Relaxed crystal structures

HfVFe2 (Fm-3m), relaxed in PBEsol:
{"group": "Fm-3m", "cell": {"a": 5.949}, "sites": [["Fe", "8c", 0.25, 0.25, 0.25], ["V", "4b", 0.5, 0.5, 0.5], ["Hf", "4a", 0, 0, 0]]}

V2Fe3In (P-3m1), relaxed in PBEsol:
{"group": "P-3m1", "cell": {"a": 4.061, "c": 5.235}, "sites": [["In", "1a", 0, 0, 0], ["Fe", "1b", 0, 0, 0.5], ["Fe", "2d", "1/3", "2/3", 0.2321], ["V", "2d", "1/3", "2/3", 0.6644]]}
